Relaxed structures from a DFT study of a Si vacancy near the interface of SiO2 on the polar faces of 4H-SiC

They can include metastable forms and reference structures, such as a clean host or a free molecule. Learned potentials proposed many of the starting structures, and made any amorphous part.

A periodic cell (C91H8O63Si119), relaxed in HSE06:
281
Lattice="11.0972 0 0 -0.4268 11.089 0 -0.8096 0.6209 25.9901" pbc="T T T"
C 4.111 4.671 0.54
C 3.174 7.625 0.649
C 7.973 1.063 0.744
C 4.958 1.661 0.682
C 1.022 5.239 0.683
C 10.822 0.08 0.823
C 1.911 2.359 0.789
C 10.045 3.033 0.84
C 7.13 3.975 0.826
C 0.13 8.242 0.816
C 5.282 9.847 0.804
C 2.301 10.55 0.78
C 6.347 6.986 0.853
C 8.162 8.841 0.855
Si 2.748 5.851 1.189
Si 10.67 6.415 1.152
Si 3.645 2.914 1.264
Si 6.992 10.36 1.312
Si 1.449 0.648 1.413
Si 6.63 2.233 1.378
Si 0.632 3.562 1.401
Si 5.803 5.177 1.351
Si 4.848 8.137 1.378
Si 1.846 8.798 1.357
Si 9.953 9.444 1.43
Si 4.012 11.072 1.388
Si 9.636 1.369 1.534
Si 8.872 4.425 1.465
C 7.531 7.64 1.54
C 7.799 7.379 3.015
C 2.725 5.855 3.129
C 3.607 2.913 3.183
C 5.7 5.13 3.221
C -0.292 6.561 3.167
C 4.84 8.098 3.238
C 1.871 8.812 3.236
C 7.005 10.346 3.209
C 1.45 0.677 3.284
C 6.579 2.176 3.256
C 0.604 3.62 3.277
C 8.709 4.361 3.322
C 9.976 9.538 3.285
C 4.01 11.052 3.26
C 9.579 1.402 3.362
Si 2.32 4.139 3.83
Si 7.412 5.623 3.812
Si 4.41 6.358 3.834
Si 1.419 7.069 3.793
Si 9.553 7.801 3.805
Si 6.539 8.62 3.834
Si 6.141 0.461 3.877
Si 3.162 1.196 3.873
Si 0.192 1.912 3.935
Si 8.277 2.653 3.915
Si 5.291 3.403 3.861
Si 10.423 4.872 3.883
Si 3.561 9.324 3.878
Si 0.595 10.035 3.891
Si 8.706 10.769 3.916
C 2.326 4.136 5.737
C 7.421 5.633 5.713
C 4.425 6.36 5.728
C 1.454 7.081 5.713
C 9.543 7.807 5.714
C 6.571 8.577 5.722
C 6.145 0.432 5.762
C 3.163 1.187 5.77
C 0.181 1.908 5.805
C 8.274 2.64 5.789
C 5.295 3.396 5.753
C 10.43 4.862 5.765
C 3.579 9.318 5.764
C 0.598 10.039 5.778
C 8.7 10.767 5.787
Si 5.71 5.133 6.349
Si -0.246 6.589 6.347
Si 1.46 0.679 6.408
Si 9.559 1.408 6.393
Si 6.566 2.152 6.389
Si 3.593 2.908 6.392
Si 0.621 3.643 6.38
Si 8.709 4.381 6.353
Si 2.728 5.86 6.37
Si 7.844 7.342 6.351
Si 4.858 8.08 6.366
Si 1.877 8.8 6.379
Si 9.983 9.532 6.38
Si 6.994 10.294 6.396
Si 4.012 11.039 6.397
C 8.71 4.375 8.236
C 5.71 5.128 8.232
C -0.235 6.598 8.229
C 7.843 7.348 8.225
C 1.461 0.681 8.294
C 9.559 1.401 8.26
C 6.56 2.138 8.265
C 3.595 2.898 8.287
C 0.626 3.641 8.256
C 2.737 5.857 8.269
C 4.869 8.079 8.259
C 1.887 8.805 8.271
C 9.991 9.541 8.268
C 6.994 10.291 8.284
C 4.015 11.033 8.289
Si 10.021 3.12 8.842
Si 6.974 3.873 8.829
Si 9.144 6.129 8.814
Si 7.856 0.93 8.916
Si 4.863 1.664 8.943
Si 1.891 2.414 8.924
Si 4.015 4.624 8.908
Si 1.032 5.361 8.901
Si 6.147 6.845 8.88
Si 3.17 7.578 8.909
Si 0.179 8.311 8.893
Si 8.279 9.058 8.897
Si 5.29 9.796 8.921
Si 2.313 10.531 8.914
Si -0.683 11.274 8.903
C 10.037 3.104 10.703
C 6.968 3.859 10.678
C 9.147 6.132 10.662
C 7.863 0.932 10.823
C 1.892 2.42 10.827
C 4.023 4.621 10.814
C 1.036 5.354 10.81
C 6.151 6.842 10.776
C 3.179 7.578 10.814
C 0.179 8.305 10.783
C 8.281 9.056 10.79
C 5.294 9.794 10.823
C 2.313 10.533 10.801
C -0.683 11.282 10.793
C 4.864 1.661 10.867
Si 8.717 4.366 11.085
Si 1.457 0.685 11.404
Si 9.573 1.435 11.449
Si 6.591 2.175 11.446
Si 5.757 5.104 11.38
Si 2.749 5.854 11.446
Si -0.272 6.571 11.389
Si 7.868 7.309 11.379
Si 1.882 8.808 11.415
Si 9.999 9.551 11.39
Si 7.006 10.289 11.437
Si 3.586 2.913 11.496
Si 0.588 3.632 11.452
Si 4.887 8.07 11.459
Si 4.008 11.008 11.48
C 8.727 4.346 12.807
C 1.464 0.685 13.261
C 5.806 5.089 13.259
C -0.297 6.538 13.287
C 7.889 7.275 13.272
C 1.867 8.803 13.29
C 10.006 9.565 13.258
C 7.009 10.286 13.324
C 9.571 1.459 13.427
C 6.609 2.186 13.374
C 0.551 3.634 13.407
C 2.772 5.866 13.351
C 4.908 8.062 13.399
C 4.01 10.988 13.405
C 3.57 2.931 13.456
Si 10.181 4.8 13.837
Si 7.626 5.443 13.782
Si 9.585 7.819 13.835
Si 8.344 2.889 13.866
Si 4.545 6.304 13.915
Si 1.409 7.077 13.888
Si 0.608 10.053 13.879
Si 8.719 10.779 13.927
Si 6.162 0.438 13.964
Si 3.15 1.156 13.957
Si 0.213 1.879 13.992
Si 5.338 3.422 13.952
Si 2.235 4.205 14.037
Si 6.654 8.531 13.954
Si 3.546 9.22 14.032
C 8.706 4.414 15.124
H 1.25 7.144 15.337
O 4.791 6.166 15.543
O 9.532 7.942 15.464
O 0.665 10.219 15.523
O 6.081 0.458 15.582
O 2.943 1.038 15.586
O 5.508 3.634 15.582
O 6.986 8.56 15.583
O 8.728 10.509 15.557
O 0.417 1.658 15.653
O 1.988 4.49 15.655
O 3.325 8.939 15.651
Si 8.482 8.998 16.12
Si 1.523 0.547 16.215
H 8.688 4.452 16.21
Si 5.185 4.919 16.511
H 10.388 1.747 17.114
Si 2.4 5.138 17.091
O 2.438 6.753 17.085
Si 3.079 8.245 17.112
Si 6.231 0.736 17.151
O 7.456 1.758 17.369
O 3.881 4.577 17.397
O 6.274 5.276 17.644
O 8.754 8.927 17.686
O 4.893 1.433 17.752
O 4.535 8.181 17.799
O 1.23 11.491 17.814
O 6.08 10.385 17.851
O 10.021 1.526 17.979
O 2.089 9.099 18.067
O 1.518 4.586 18.329
Si 8.615 2.139 18.427
O 8.723 3.762 18.536
Si 5.586 9.058 18.64
O 8.96 6.47 18.734
Si 8.401 7.98 18.941
Si 1.494 10.326 18.939
O 6.789 8.063 19.049
Si 4.56 2.204 19.14
Si 5.882 5.031 19.238
O 2.997 2.583 19.254
O 5.484 3.478 19.397
Si 8.702 5.061 19.507
Si 1.905 3.696 19.642
H 4.833 5.928 19.712
O 0.086 10.035 19.664
O 8.198 1.448 19.833
O 4.882 9.56 19.989
O 7.219 5.217 20.133
O 0.546 3.007 20.188
O 2.535 10.661 20.159
O 4.975 1.169 20.302
O 9.068 8.602 20.26
O 9.789 4.835 20.672
Si 4.082 10.766 20.678
Si -0.975 9.68 20.827
O 2.494 4.618 20.866
Si 8.71 1.149 21.33
Si -0.48 3.594 21.307
O 9.28 10.957 21.361
O 1.17 6.688 21.736
O 9.589 2.446 21.77
O -0.178 8.986 22.058
Si 1.734 5.226 22.168
O 4.556 10.667 22.227
O 7.394 0.905 22.275
O 0.475 4.217 22.48
Si 0.294 7.611 22.737
Si 5.657 11.48 23.113
O 10.102 6.729 23.182
O 2.635 5.474 23.492
O 5.244 1.503 23.906
O 1.254 7.895 24.019
O 8.849 4.546 24.218
O 4.212 3.704 24.278
O 6.801 8.149 24.344
O 6.174 10.553 24.333
O 2.647 1.596 24.41
O 9.732 2.04 24.381
O 4.034 8.248 24.403
O 2.381 10.129 24.361
O -0.016 11.277 24.375
Si 9.762 5.902 24.526
O 5.119 6.029 24.452
O 8.695 10.351 24.522
Si 3.729 5.173 24.654
Si 4.11 2.203 24.792
Si 2.49 8.579 24.797
Si 5.41 7.545 24.931
Si 7.315 9.59 24.938
Si 1.494 11.337 24.931
Si 9.622 11.644 24.966
Si 8.805 3.169 25.111
O 0.094 5.506 25.261
O 7.431 2.19 25.374
O 9.087 6.913 25.578
H 1.009 3.003 25.687
H 6.338 4.587 25.724
H -0.692 8.939 25.714
H 4.44 10.477 25.703

A periodic cell (C91H8O63Si119, charge -1, net moment 1 μB), relaxed in HSE06:
281
Lattice="11.0972 0 0 -0.4268 11.089 0 -0.8096 0.6209 25.9901" pbc="T T T"
C 4.113 4.672 0.54
C 4.963 1.666 0.687
C 1.017 5.237 0.684
C 3.16 7.63 0.654
C 10.823 0.075 0.823
C 7.967 1.072 0.754
C 1.917 2.356 0.794
C 10.053 3.021 0.845
C 7.147 3.99 0.835
C 0.113 8.223 0.83
C 5.279 9.85 0.811
C 2.297 10.544 0.785
C 6.3 6.992 0.85
C 8.159 8.895 0.85
Si 2.743 5.855 1.186
Si 10.622 6.375 1.155
Si 3.65 2.918 1.262
Si 5.816 5.197 1.343
Si 7.003 10.353 1.307
Si 1.447 0.644 1.411
Si 6.643 2.247 1.379
Si 0.635 3.559 1.4
Si 4.858 8.124 1.372
Si 1.83 8.784 1.357
Si 9.938 9.434 1.421
Si 4.015 11.068 1.389
Si 9.634 1.363 1.533
Si 8.909 4.448 1.469
C 7.524 7.656 1.544
C 2.73 5.854 3.132
C 7.799 7.383 3.059
C 3.611 2.914 3.186
C 5.709 5.134 3.222
C -0.282 6.557 3.189
C 4.839 8.1 3.244
C 1.87 8.811 3.241
C 7.003 10.345 3.217
C 1.45 0.674 3.287
C 6.582 2.178 3.26
C 0.609 3.617 3.281
C 8.719 4.353 3.333
C 9.973 9.531 3.286
C 4.009 11.054 3.264
C 9.582 1.396 3.365
Si 2.323 4.14 3.826
Si 7.428 5.634 3.807
Si 4.418 6.362 3.828
Si 1.42 7.066 3.794
Si 9.544 7.787 3.803
Si 6.555 8.602 3.828
Si 6.145 0.457 3.872
Si 3.163 1.196 3.869
Si 0.192 1.909 3.932
Si 8.282 2.651 3.913
Si 5.298 3.409 3.856
Si 10.427 4.871 3.887
Si 3.565 9.321 3.873
Si 0.59 10.028 3.886
Si 8.702 10.761 3.912
C 2.327 4.137 5.74
C 7.424 5.633 5.72
C 4.427 6.361 5.732
C 1.458 7.081 5.721
C 9.544 7.808 5.724
C 6.564 8.583 5.735
C 6.144 0.435 5.766
C 3.163 1.188 5.772
C 0.181 1.908 5.808
C 8.275 2.639 5.794
C 5.297 3.398 5.756
C 10.432 4.859 5.775
C 3.578 9.319 5.768
C 0.596 10.039 5.781
C 8.699 10.766 5.791
Si 5.713 5.135 6.345
Si -0.246 6.59 6.344
Si 7.841 7.347 6.348
Si 1.46 0.678 6.404
Si 9.558 1.406 6.39
Si 6.566 2.152 6.384
Si 3.595 2.909 6.388
Si 0.622 3.642 6.378
Si 8.71 4.382 6.351
Si 2.732 5.862 6.367
Si 4.86 8.083 6.364
Si 1.878 8.801 6.376
Si 9.982 9.53 6.377
Si 6.991 10.292 6.394
Si 4.013 11.04 6.392
C 8.711 4.374 8.242
C 5.711 5.129 8.236
C -0.234 6.598 8.234
C 7.843 7.349 8.231
C 1.461 0.681 8.296
C 9.559 1.401 8.263
C 6.561 2.139 8.268
C 3.596 2.899 8.289
C 0.628 3.64 8.259
C 2.738 5.857 8.273
C 4.867 8.079 8.264
C 1.887 8.806 8.275
C 9.991 9.541 8.272
C 6.994 10.293 8.29
C 4.015 11.034 8.291
Si 10.022 3.12 8.84
Si 6.975 3.873 8.827
Si 9.144 6.13 8.812
Si 7.856 0.931 8.913
Si 4.864 1.665 8.939
Si 1.892 2.413 8.921
Si 4.016 4.624 8.905
Si 1.032 5.361 8.898
Si 6.147 6.846 8.878
Si 3.169 7.578 8.908
Si 0.178 8.311 8.891
Si 8.278 9.058 8.895
Si 5.29 9.797 8.918
Si 2.313 10.532 8.911
Si -0.682 11.274 8.9
C 10.037 3.104 10.705
C 6.968 3.86 10.68
C 9.148 6.132 10.664
C 7.863 0.933 10.825
C 1.893 2.42 10.829
C 4.023 4.621 10.817
C 1.036 5.354 10.813
C 6.151 6.842 10.778
C 3.178 7.578 10.817
C 0.179 8.306 10.786
C 8.281 9.056 10.793
C 5.294 9.795 10.825
C 2.313 10.533 10.803
C -0.683 11.283 10.796
C 4.864 1.661 10.869
Si 8.717 4.366 11.082
Si 1.457 0.685 11.402
Si 9.573 1.435 11.447
Si 6.591 2.176 11.443
Si 0.588 3.632 11.449
Si 5.757 5.104 11.378
Si 2.75 5.854 11.444
Si -0.272 6.571 11.386
Si 7.868 7.309 11.376
Si 1.883 8.808 11.413
Si 9.999 9.552 11.388
Si 7.006 10.29 11.434
Si 3.586 2.913 11.493
Si 4.887 8.07 11.456
Si 4.008 11.008 11.478
C 8.728 4.346 12.807
C 1.464 0.685 13.262
C 5.806 5.089 13.26
C -0.296 6.538 13.289
C 7.889 7.276 13.273
C 1.868 8.803 13.291
C 10.006 9.565 13.26
C 7.01 10.286 13.325
C 9.571 1.459 13.429
C 6.609 2.186 13.376
C 0.551 3.634 13.408
C 2.773 5.866 13.353
C 4.908 8.062 13.4
C 4.01 10.988 13.406
C 3.571 2.931 13.458
Si 10.181 4.8 13.836
Si 7.626 5.444 13.781
Si 9.585 7.819 13.834
Si 8.345 2.889 13.865
Si 4.545 6.305 13.913
Si 1.409 7.078 13.887
Si 0.608 10.053 13.878
Si 8.719 10.779 13.926
Si 6.163 0.438 13.962
Si 3.15 1.156 13.956
Si 0.213 1.879 13.991
Si 5.338 3.423 13.952
Si 2.236 4.205 14.036
Si 6.654 8.532 13.952
Si 3.546 9.221 14.03
C 8.706 4.414 15.124
H 1.251 7.145 15.336
O 4.791 6.168 15.543
O 9.531 7.941 15.465
O 0.664 10.218 15.524
O 6.084 0.454 15.581
O 2.943 1.037 15.587
O 5.508 3.635 15.583
O 6.985 8.56 15.583
O 8.727 10.509 15.557
O 0.418 1.658 15.654
O 1.989 4.49 15.655
O 3.325 8.942 15.651
Si 8.481 8.997 16.119
Si 1.524 0.546 16.215
H 8.688 4.451 16.209
Si 5.186 4.921 16.509
Si 6.23 0.735 17.149
H 10.385 1.745 17.106
Si 2.4 5.139 17.09
O 2.438 6.754 17.085
Si 3.08 8.247 17.111
O 7.454 1.759 17.369
O 3.882 4.581 17.397
O 6.274 5.278 17.643
O 4.889 1.435 17.742
O 8.751 8.926 17.684
O 4.537 8.18 17.795
O 1.23 11.489 17.814
O 6.077 10.387 17.854
O 10.018 1.522 17.97
O 2.092 9.1 18.067
O 1.518 4.587 18.326
Si 8.615 2.138 18.426
O 8.726 3.762 18.53
Si 5.583 9.059 18.642
O 8.956 6.468 18.73
Si 8.399 7.979 18.941
Si 1.494 10.325 18.942
O 6.787 8.063 19.049
Si 4.558 2.201 19.134
O 2.996 2.584 19.245
Si 5.883 5.027 19.237
O 5.485 3.475 19.387
Si 8.705 5.058 19.505
Si 1.906 3.698 19.642
H 4.836 5.925 19.713
O 0.085 10.028 19.659
O 8.2 1.448 19.83
O 4.872 9.556 19.987
O 7.221 5.211 20.13
O 0.547 3.006 20.179
O 2.533 10.664 20.16
O 4.975 1.164 20.288
O 9.067 8.6 20.257
O 9.795 4.832 20.664
Si 4.082 10.767 20.684
Si -0.973 9.675 20.831
O 2.499 4.618 20.86
Si 8.709 1.147 21.333
Si -0.476 3.592 21.307
O 9.282 10.956 21.35
O 1.177 6.686 21.726
O 9.592 2.445 21.761
O -0.176 8.977 22.051
Si 1.741 5.227 22.169
O 4.558 10.672 22.226
O 7.389 0.907 22.264
O 0.484 4.212 22.471
Si 0.299 7.601 22.739
Si 5.66 11.481 23.124
O 10.111 6.707 23.161
O 2.638 5.471 23.488
O 5.244 1.512 23.897
O 1.253 7.888 24.015
O 8.855 4.54 24.214
O 4.201 3.701 24.272
O 6.181 10.555 24.327
O 2.655 1.586 24.414
O 9.731 2.04 24.377
O 5.12 6.026 24.431
O 4.021 8.232 24.399
O 6.788 8.157 24.359
O 2.37 10.121 24.357
O -0.013 11.285 24.372
Si 9.761 5.902 24.521
O 8.695 10.363 24.492
Si 3.735 5.174 24.657
Si 4.113 2.203 24.8
Si 2.486 8.574 24.809
Si 1.493 11.331 24.94
Si 5.402 7.538 24.95
Si 7.324 9.594 24.956
Si 9.62 11.642 24.966
Si 8.806 3.167 25.119
O 0.093 5.503 25.256
O 7.432 2.197 25.374
O 9.086 6.931 25.543
H 1.013 3 25.692
H 6.356 4.608 25.733
H -0.709 8.921 25.728
H 4.441 10.478 25.709

A periodic cell (C91H8O63Si119, charge -2), relaxed in HSE06:
281
Lattice="11.0972 0 0 -0.4268 11.089 0 -0.8096 0.6209 25.9901" pbc="T T T"
C 4.115 4.674 0.542
C 4.962 1.672 0.691
C 1.02 5.238 0.691
C 3.154 7.639 0.661
C 10.821 0.074 0.827
C 7.958 1.08 0.758
C 1.918 2.355 0.799
C 10.055 3.023 0.848
C 7.148 3.997 0.846
C 0.105 8.221 0.841
C 5.271 9.862 0.799
C 2.293 10.545 0.789
C 6.27 6.987 0.852
C 8.155 8.925 0.856
Si 2.749 5.867 1.187
Si 10.622 6.372 1.167
Si 3.651 2.922 1.264
Si 5.823 5.213 1.347
Si 6.999 10.336 1.315
Si 1.443 0.642 1.414
Si 6.647 2.253 1.383
Si 0.637 3.559 1.403
Si 4.895 8.132 1.384
Si 1.827 8.779 1.359
Si 9.921 9.428 1.422
Si 4.014 11.068 1.39
Si 9.626 1.36 1.532
Si 8.912 4.45 1.48
C 7.312 7.859 1.673
C 2.737 5.848 3.136
C 7.838 7.344 3.1
C 3.615 2.913 3.19
C 5.718 5.134 3.229
C -0.264 6.55 3.2
C 1.87 8.81 3.246
C 7.011 10.368 3.221
C 1.452 0.67 3.291
C 6.582 2.177 3.266
C 0.615 3.613 3.286
C 8.727 4.337 3.343
C 4.817 8.09 3.251
C 9.972 9.522 3.291
C 4.01 11.052 3.267
C 9.588 1.39 3.367
Si 6.578 8.58 3.681
Si 2.328 4.139 3.824
Si 7.445 5.633 3.81
Si 4.424 6.364 3.827
Si 1.432 7.063 3.794
Si 9.547 7.77 3.805
Si 6.151 0.453 3.872
Si 3.166 1.193 3.867
Si 0.194 1.905 3.929
Si 8.287 2.64 3.913
Si 5.305 3.412 3.854
Si 10.433 4.867 3.888
Si 3.569 9.315 3.872
Si 0.587 10.021 3.883
Si 8.701 10.755 3.911
C 2.33 4.136 5.743
C 7.429 5.627 5.727
C 4.432 6.358 5.736
C 1.463 7.079 5.726
C 9.55 7.804 5.731
C 6.562 8.586 5.707
C 6.144 0.435 5.769
C 3.164 1.188 5.774
C 0.183 1.906 5.81
C 8.278 2.634 5.799
C 5.299 3.397 5.759
C 10.436 4.856 5.781
C 3.578 9.32 5.771
C 0.598 10.037 5.783
C 8.702 10.763 5.795
Si 8.711 4.38 6.348
Si 5.718 5.135 6.34
Si -0.243 6.589 6.341
Si 7.83 7.358 6.327
Si 4.878 8.088 6.344
Si 1.461 0.674 6.399
Si 9.559 1.4 6.386
Si 6.568 2.148 6.38
Si 3.599 2.908 6.383
Si 0.625 3.64 6.374
Si 2.739 5.862 6.364
Si 1.883 8.8 6.371
Si 9.983 9.526 6.371
Si 6.987 10.274 6.375
Si 4.015 11.037 6.386
C 8.714 4.371 8.245
C 5.714 5.126 8.239
C -0.231 6.596 8.237
C 7.845 7.348 8.226
C 1.464 0.678 8.298
C 9.562 1.399 8.265
C 6.563 2.138 8.27
C 3.598 2.897 8.291
C 0.631 3.638 8.262
C 2.741 5.855 8.276
C 4.869 8.077 8.262
C 1.889 8.805 8.277
C 9.993 9.539 8.275
C 6.996 10.292 8.287
C 4.017 11.032 8.293
Si 10.024 3.117 8.836
Si 6.977 3.872 8.823
Si 9.144 6.13 8.805
Si 7.858 0.926 8.906
Si 4.867 1.662 8.934
Si 1.894 2.411 8.917
Si 4.019 4.623 8.901
Si 1.035 5.36 8.894
Si 6.149 6.847 8.87
Si 3.174 7.577 8.901
Si 0.181 8.309 8.886
Si 8.278 9.056 8.886
Si 5.294 9.793 8.91
Si 2.316 10.529 8.906
Si -0.68 11.271 8.896
C 10.04 3.102 10.705
C 6.97 3.858 10.681
C 9.149 6.131 10.663
C 7.865 0.931 10.825
C 1.895 2.417 10.83
C 4.025 4.619 10.818
C 1.039 5.351 10.814
C 6.153 6.84 10.777
C 3.18 7.576 10.817
C 0.181 8.304 10.787
C 8.283 9.055 10.792
C 5.296 9.793 10.825
C 2.315 10.532 10.804
C -0.68 11.28 10.796
C 4.866 1.659 10.87
Si 8.72 4.365 11.077
Si 1.459 0.682 11.399
Si 9.575 1.433 11.441
Si 6.593 2.174 11.438
Si 0.591 3.63 11.445
Si 5.759 5.103 11.373
Si 2.752 5.852 11.44
Si -0.271 6.569 11.381
Si 7.87 7.308 11.37
Si 4.889 8.069 11.45
Si 1.885 8.806 11.408
Si 10.001 9.549 11.383
Si 7.008 10.288 11.428
Si 3.589 2.911 11.489
Si 4.011 11.006 11.473
C 8.73 4.345 12.804
C 1.466 0.683 13.262
C 5.808 5.088 13.259
C -0.295 6.536 13.287
C 7.891 7.274 13.271
C 1.869 8.801 13.29
C 10.007 9.563 13.259
C 7.011 10.284 13.323
C 9.573 1.457 13.429
C 6.611 2.184 13.376
C 0.553 3.632 13.408
C 2.775 5.865 13.352
C 4.91 8.061 13.399
C 4.012 10.986 13.405
C 3.572 2.929 13.458
Si 10.183 4.798 13.832
Si 7.628 5.442 13.777
Si 9.586 7.817 13.83
Si 8.346 2.888 13.861
Si 5.34 3.421 13.948
Si 4.547 6.303 13.909
Si 1.411 7.076 13.883
Si 6.656 8.53 13.947
Si 0.609 10.051 13.876
Si 8.72 10.777 13.923
Si 6.165 0.436 13.958
Si 3.152 1.154 13.954
Si 0.215 1.878 13.989
Si 2.238 4.203 14.033
Si 3.548 9.219 14.027
C 8.709 4.414 15.122
H 1.253 7.143 15.332
O 4.79 6.167 15.541
O 9.532 7.939 15.463
O 0.665 10.215 15.524
O 6.087 0.453 15.58
O 2.945 1.034 15.587
O 5.508 3.634 15.582
O 6.985 8.557 15.581
O 8.728 10.506 15.556
O 0.419 1.656 15.654
O 1.992 4.489 15.655
O 3.327 8.941 15.651
Si 8.481 8.994 16.115
Si 1.524 0.544 16.213
H 8.691 4.452 16.207
Si 5.187 4.921 16.506
Si 6.23 0.734 17.147
H 10.385 1.747 17.101
Si 2.402 5.138 17.088
O 2.44 6.754 17.086
Si 3.082 8.246 17.109
O 7.454 1.758 17.371
O 3.884 4.582 17.396
O 6.275 5.279 17.64
O 4.888 1.433 17.737
O 8.749 8.921 17.681
O 4.539 8.178 17.794
O 1.23 11.486 17.813
O 6.076 10.386 17.852
O 10.019 1.525 17.966
O 2.095 9.099 18.067
O 1.518 4.587 18.324
Si 8.616 2.136 18.428
O 8.724 3.761 18.529
Si 5.581 9.059 18.642
O 8.953 6.466 18.73
Si 8.399 7.978 18.941
Si 1.494 10.324 18.942
O 6.786 8.063 19.049
Si 4.557 2.2 19.13
O 2.996 2.587 19.241
Si 5.883 5.025 19.234
O 5.487 3.472 19.378
Si 8.705 5.055 19.506
Si 1.905 3.7 19.643
H 4.835 5.921 19.71
O 0.085 10.024 19.657
O 8.204 1.445 19.829
O 4.867 9.557 19.983
O 7.219 5.209 20.128
O 0.545 3.006 20.175
O 2.533 10.665 20.158
O 4.974 1.163 20.282
O 9.068 8.599 20.253
O 9.795 4.829 20.662
Si 4.081 10.768 20.689
Si -0.971 9.671 20.834
O 2.499 4.619 20.858
Si 8.707 1.143 21.337
Si -0.474 3.59 21.31
O 9.284 10.955 21.342
O 1.173 6.681 21.722
O 9.593 2.442 21.756
O -0.173 8.97 22.047
Si 1.744 5.228 22.175
O 4.561 10.674 22.224
O 7.384 0.907 22.255
O 0.489 4.206 22.468
Si 0.303 7.597 22.748
Si 5.661 11.48 23.135
O 10.114 6.704 23.163
O 2.641 5.469 23.486
O 5.239 1.517 23.887
O 1.261 7.886 24.011
O 8.864 4.54 24.21
O 4.192 3.699 24.269
O 6.185 10.553 24.323
O 2.658 1.581 24.416
O 9.725 2.039 24.379
O 5.119 6.026 24.417
O 4.016 8.224 24.397
O 6.781 8.16 24.375
O 2.36 10.118 24.353
O -0.016 11.292 24.372
Si 9.763 5.902 24.531
O 8.69 10.369 24.485
Si 3.74 5.176 24.664
Si 4.112 2.204 24.809
Si 2.488 8.574 24.826
Si 1.491 11.328 24.947
Si 5.398 7.533 24.973
Si 7.324 9.594 24.982
Si 9.615 11.642 24.973
Si 8.804 3.171 25.125
O 0.097 5.508 25.259
O 7.424 2.218 25.371
O 9.084 6.93 25.547
H 1.013 2.999 25.697
H 6.362 4.617 25.743
H -0.717 8.916 25.739
H 4.42 10.502 25.699
